Relaxed point defects in MgCdSi2P4 (I-4)

Each is one defect in a periodic cell, named by the atoms that it adds and removes. Nearby atoms may have rearranged, and its site needn't be the most stable one. Unless it was free, the lattice is the bulk crystal's, which may come from another functional.

One interstitial C atom (CCd6Mg6P24Si12, charge +2), loosely relaxed in r2SCAN:
49
Lattice="-8.5529 2.851 -5.1773 -2.851 8.5529 5.1773 2.851 8.5529 -5.1773" pbc="T T T"
Cd -5.762 8.429 -7.771
Si -3.066 11.3 -7.72
P -7.145 12.612 -6.458
P -4.42 10.137 -6.391
P -7.166 6.852 -6.338
Mg -2.909 8.43 -5.256
Si -5.693 5.621 -5.168
Mg 2.723 8.566 -5.188
Mg -8.532 14.271 -5.162
Mg -8.566 8.524 -5.074
Si -0.09 11.369 -5.077
Si -5.753 11.455 -5.135
Si -5.753 17.116 -5.14
P -3.231 13.169 -4.286
C -4.87 12.759 -4.058
P -6.932 4.206 -3.917
P 1.148 7.069 -3.889
P -1.196 9.802 -3.909
P -6.926 10.034 -3.876
P -6.827 15.584 -3.89
P -4.601 7.086 -3.772
Cd -2.56 5.938 -2.757
Si -5.657 14.029 -2.756
Cd -8.547 5.714 -2.608
Si 0.041 8.495 -2.551
Si -5.776 8.658 -2.593
Si -0.033 14.261 -2.584
Cd -2.932 17.033 -2.596
Cd -8.648 11.393 -2.512
Cd -2.684 11.22 -2.414
P -4.337 15.274 -1.363
P -1.563 1.713 -1.289
P -7.17 7.452 -1.309
P -7.09 13.009 -1.299
P -10.072 9.722 -1.224
P -4.328 9.753 -1.212
P -1.408 13.071 -1.248
P -1.359 7.433 -1.136
P -4.776 3.889 -0.892
Mg -4.92 6.434 -0.906
Si -2.889 14.213 -0.013
Si -2.802 8.663 0.097
Mg -5.782 11.374 0.081
P -1.758 4.275 1.297
P -3.978 7.199 1.275
P -4.038 12.759 1.29
P -7.461 9.992 1.359
P -1.666 10.099 1.354
Si -2.887 11.421 2.689

One interstitial C atom (CCd6Mg6P24Si12, charge +4), loosely relaxed in r2SCAN:
49
Lattice="-8.5529 2.851 -5.1773 -2.851 8.5529 5.1773 2.851 8.5529 -5.1773" pbc="T T T"
Mg -5.632 11.381 -10.204
Cd -5.679 8.545 -7.775
Si -2.85 11.413 -7.706
Cd -5.695 14.274 -7.713
P -4.297 10.244 -6.475
P -7.171 12.594 -6.461
P -7.093 6.871 -6.403
Mg -2.896 8.669 -5.169
Si -5.73 11.419 -5.229
Mg -8.527 8.541 -5.108
Si -0.012 11.437 -5.064
Si -5.711 5.797 -5.004
P -6.996 15.696 -4.061
P -4.534 12.851 -3.996
P -6.822 9.989 -3.886
P -1.189 9.959 -3.881
P -6.824 4.284 -3.835
P -4.509 7.242 -3.838
P 1.188 7.177 -3.835
Si -5.78 14.307 -2.91
Cd -8.6 11.269 -2.696
Si -0.025 8.57 -2.565
Cd -2.889 11.441 -2.623
Si -5.686 8.61 -2.527
Cd -2.956 5.798 -2.434
P -4.242 3.989 -1.256
P -7.093 7.415 -1.265
P -1.43 13.11 -1.335
P -1.369 7.359 -1.229
P -10.017 9.777 -1.244
P -4.225 9.75 -1.247
P -1.443 1.613 -1.127
P -6.89 13.325 -1.116
P -4.571 15.156 -1.133
C -5.326 13.785 -0.278
Mg -5.692 5.698 -0.065
Si -8.578 8.553 -0.057
Mg -5.903 11.137 -0.118
Mg -0.071 11.402 -0.109
Si -2.851 8.512 0.023
Si -2.682 14.364 -0.032
P -4.281 13.014 0.913
P -1.657 4.308 1.328
P -4.025 7.062 1.262
P -1.69 10.029 1.287
P -7.474 9.91 1.368
Cd -5.504 8.753 2.355
Si -2.826 5.723 2.603
Si -2.627 11.028 2.99

One interstitial C atom (CCd6Mg6P24Si12), loosely relaxed in r2SCAN:
49
Lattice="-8.5529 2.851 -5.1773 -2.851 8.5529 5.1773 2.851 8.5529 -5.1773" pbc="T T T"
Si -2.908 11.413 -7.687
Cd -5.716 14.226 -7.722
Cd -5.688 8.615 -7.647
P -7.167 6.896 -6.413
P -7.166 12.563 -6.407
P -4.311 10.329 -6.274
Si -5.743 5.69 -5.164
Mg -2.91 8.482 -5.233
Mg 2.813 8.557 -5.169
Si -5.765 17.136 -5.143
Si -5.787 11.507 -4.942
P -0.987 9.722 -4.069
P -6.902 4.244 -3.872
P 1.203 7.039 -3.935
P -4.587 7.13 -3.858
P -6.989 15.726 -3.908
P -6.941 9.923 -3.846
C -5.139 12.86 -3.834
P -3.421 12.923 -3.794
Si -5.841 14.184 -2.752
Cd -2.638 10.877 -2.671
Cd -2.825 5.7 -2.62
Si -5.757 8.543 -2.553
Si 0.098 8.454 -2.597
Cd -8.607 11.415 -2.561
Cd -2.914 17.096 -2.574
P -1.556 13.074 -1.455
P -4.402 15.364 -1.387
P -1.393 1.686 -1.324
P -4.271 4.03 -1.276
P -1.389 7.375 -1.287
P -10.046 9.726 -1.263
P -7.155 13.085 -1.267
P -7.172 7.39 -1.233
P -4.319 9.719 -1.234
Mg -5.37 6.046 -0.183
Mg -0.038 11.502 -0.128
Si -2.922 14.244 -0.077
Si -2.818 2.837 -0.029
Mg -0.043 5.683 0.037
Si -2.763 8.621 0.002
Mg -5.755 11.419 0.012
P -1.609 10.09 1.239
P -4.025 12.8 1.245
P -1.706 4.264 1.303
P -3.899 7.263 1.329
P -7.449 10.017 1.317
Si -2.868 5.707 2.571
Si -2.826 11.43 2.568

One interstitial C atom (CCd6Mg6P24Si12, charge -2), loosely relaxed in r2SCAN:
49
Lattice="-8.5529 2.851 -5.1773 -2.851 8.5529 5.1773 2.851 8.5529 -5.1773" pbc="T T T"
Cd -5.791 8.459 -8.104
Si -2.875 11.355 -7.774
P -7.069 6.825 -6.506
P -4.331 10.187 -6.525
P -7.199 12.79 -6.264
Mg -2.845 8.536 -5.255
Si -5.7 5.654 -5.18
Si -5.707 11.435 -5.233
Mg -2.824 14.244 -5.147
Mg -8.62 14.501 -4.876
P -6.902 4.169 -3.951
P -6.876 9.978 -3.961
P -4.538 7.148 -3.923
P -1.224 10.018 -3.942
P -4.519 12.845 -3.912
P -6.662 15.661 -3.812
P 0.975 7.359 -3.55
Cd -8.592 5.689 -2.651
Si -5.707 8.58 -2.628
Cd -8.568 11.417 -2.629
Cd -2.857 11.455 -2.62
Cd -2.927 5.785 -2.454
Si -5.583 14.228 -2.502
Cd -2.857 17.003 -2.512
Si -0.115 8.837 -2.398
P -1.036 12.838 -1.564
P -4.336 3.986 -1.264
P -7.063 7.346 -1.324
P -9.924 9.674 -1.323
P -4.332 9.798 -1.29
P -7.08 13.051 -1.274
P -1.396 1.562 -1.202
P -1.483 7.535 -1.204
P -4.195 15.318 -1.11
Mg 0.116 5.801 -0.283
Si -2.839 2.826 -0.041
Si -8.47 8.523 -0.022
Si -2.951 8.623 0.045
C -1.215 13.652 -0.033
Mg -0.123 16.791 0.049
Mg -5.686 11.442 0.083
Si -2.807 14.29 0.407
P -1.499 4.317 0.979
P -3.988 7.089 1.284
P -7.331 9.961 1.304
P -1.749 10.036 1.298
P -4.123 12.822 1.509
Si -2.645 5.615 2.391
Si -2.896 11.358 2.683

One interstitial C atom (CCd6Mg6P24Si12, charge -1, atomic moments summing to 0.5 μB), loosely relaxed in r2SCAN:
49
Lattice="-8.5529 2.851 -5.1773 -2.851 8.5529 5.1773 2.851 8.5529 -5.1773" pbc="T T T"
Cd -5.798 8.458 -7.973
Si -2.87 11.374 -7.749
P -7.094 6.842 -6.452
P -4.318 10.199 -6.499
P -7.172 12.719 -6.314
Mg -2.841 8.537 -5.259
Mg -8.451 8.639 -5.341
Si -5.709 11.423 -5.213
Si -5.684 5.691 -5.15
Mg 2.824 8.48 -5.13
Mg -2.835 14.263 -5.135
Mg -8.568 14.423 -4.98
P -1.174 9.963 -3.969
P -6.875 4.234 -3.897
P -4.521 7.178 -3.901
P -6.878 9.995 -3.908
P -4.543 12.864 -3.917
P -6.726 15.674 -3.83
P 1.074 7.311 -3.71
Cd -2.909 11.359 -2.719
Cd -8.577 5.72 -2.602
Si -5.703 8.588 -2.598
Cd -8.581 11.416 -2.573
Si -0.037 8.742 -2.473
Si -5.632 14.237 -2.52
Cd -2.838 17.039 -2.549
Cd -2.939 5.783 -2.437
P -1.052 12.745 -1.675
P -7.077 7.38 -1.288
P -9.985 9.683 -1.262
P -4.312 9.782 -1.262
P -7.093 13.075 -1.25
P -1.398 1.617 -1.247
P -4.339 3.998 -1.233
P -1.428 7.493 -1.232
P -4.206 15.348 -1.18
C -1.395 13.363 -0.051
Si -2.831 2.843 -0.034
Si -8.495 8.55 0.008
Si -2.879 8.617 0.029
Mg -5.688 11.445 0.072
Si -2.886 14.292 0.341
P -1.519 4.318 1.049
P -3.975 7.106 1.265
P -7.345 9.989 1.309
P -1.707 10.031 1.306
P -4.131 12.842 1.498
Si -2.679 5.65 2.417
Si -2.868 11.392 2.654

One interstitial C atom (CCd6Mg6P24Si12, charge +1, atomic moments summing to 0.5 μB), loosely relaxed in r2SCAN:
49
Lattice="-8.5529 2.851 -5.1773 -2.851 8.5529 5.1773 2.851 8.5529 -5.1773" pbc="T T T"
Cd -5.719 14.242 -7.763
Cd -5.699 8.598 -7.659
Si -2.907 11.404 -7.734
P -7.163 6.885 -6.417
P -7.179 12.597 -6.444
P -4.299 10.329 -6.309
Si -5.743 5.699 -5.15
Mg -2.895 8.495 -5.233
Mg 2.821 8.548 -5.183
Si -5.749 17.107 -5.147
Si -5.808 11.5 -5.041
P -1.085 9.823 -4.005
P -6.91 4.245 -3.89
P -4.567 7.144 -3.866
P 1.194 7.078 -3.924
P -6.933 9.975 -3.859
C -5.145 12.85 -3.859
P -3.462 12.949 -3.867
P -6.95 15.683 -3.891
Si -5.842 14.162 -2.675
Cd -2.789 5.72 -2.644
Si 0.057 8.488 -2.608
Si -5.746 8.571 -2.589
Cd -2.913 17.079 -2.581
Cd -8.626 11.402 -2.541
Cd -2.598 10.987 -2.425
P -1.471 13.09 -1.35
P -4.371 15.338 -1.357
P -1.412 1.669 -1.308
P -4.245 3.997 -1.341
P -7.17 7.411 -1.285
P -1.402 7.399 -1.279
P -10.042 9.697 -1.255
P -4.345 9.714 -1.209
P -7.171 13.058 -1.242
Mg -5.319 6.04 -0.381
Si -2.828 2.84 -0.027
Mg -0.023 5.708 0.013
Si -2.801 8.596 0.026
Mg -0.02 11.455 -0.038
Si -2.905 14.239 -0.033
Mg -5.762 11.408 0.051
P -1.69 4.278 1.268
P -3.955 7.193 1.305
P -7.445 9.989 1.31
P -1.642 10.054 1.268
P -4.022 12.786 1.253
Si -2.851 5.691 2.559
Si -2.843 11.415 2.591

One interstitial C atom (CCd6Mg6P24Si12, charge +3, atomic moments summing to 0.4 μB), loosely relaxed in r2SCAN:
49
Lattice="-8.5529 2.851 -5.1773 -2.851 8.5529 5.1773 2.851 8.5529 -5.1773" pbc="T T T"
Mg -5.648 11.416 -10.262
Cd -5.67 8.55 -7.738
Si -2.853 11.407 -7.709
P -7.158 12.597 -6.468
P -7.088 6.878 -6.422
P -4.288 10.254 -6.448
Mg -2.884 8.661 -5.155
Si -5.729 11.429 -5.209
Si -5.741 17.076 -5.213
Mg -8.505 8.545 -5.138
Si 0.002 11.426 -5.115
Si -5.714 5.783 -5.046
P -4.519 12.861 -3.984
P -7 15.66 -4.023
P -6.818 4.266 -3.86
P -4.527 7.235 -3.853
P -6.846 10.01 -3.874
P -1.176 9.972 -3.883
P 1.214 7.178 -3.838
Si -5.771 14.284 -2.852
Cd -8.658 11.289 -2.712
Cd -8.549 5.715 -2.577
Si -0.014 8.568 -2.573
Cd -2.889 11.437 -2.606
Cd -2.938 5.791 -2.476
Si -5.708 8.605 -2.543
P -4.251 4.006 -1.267
P -7.107 7.402 -1.273
P -4.246 9.736 -1.262
P -1.403 13.098 -1.328
P -1.394 1.665 -1.152
P -1.371 7.364 -1.238
P -10.016 9.76 -1.231
P -6.851 13.269 -1.069
P -4.512 15.183 -1.117
C -5.279 13.78 -0.275
Mg -5.683 5.714 -0.059
Mg -0.083 11.365 -0.086
Si -2.849 8.536 0.024
Mg -5.881 11.085 -0.013
Si -2.662 14.323 0.005
P -4.249 12.92 0.913
P -1.661 4.314 1.292
P -4.026 7.08 1.279
P -1.723 10.047 1.296
P -7.492 9.855 1.411
Cd -5.538 8.699 2.489
Si -2.817 5.719 2.593
Si -2.819 11.34 2.76
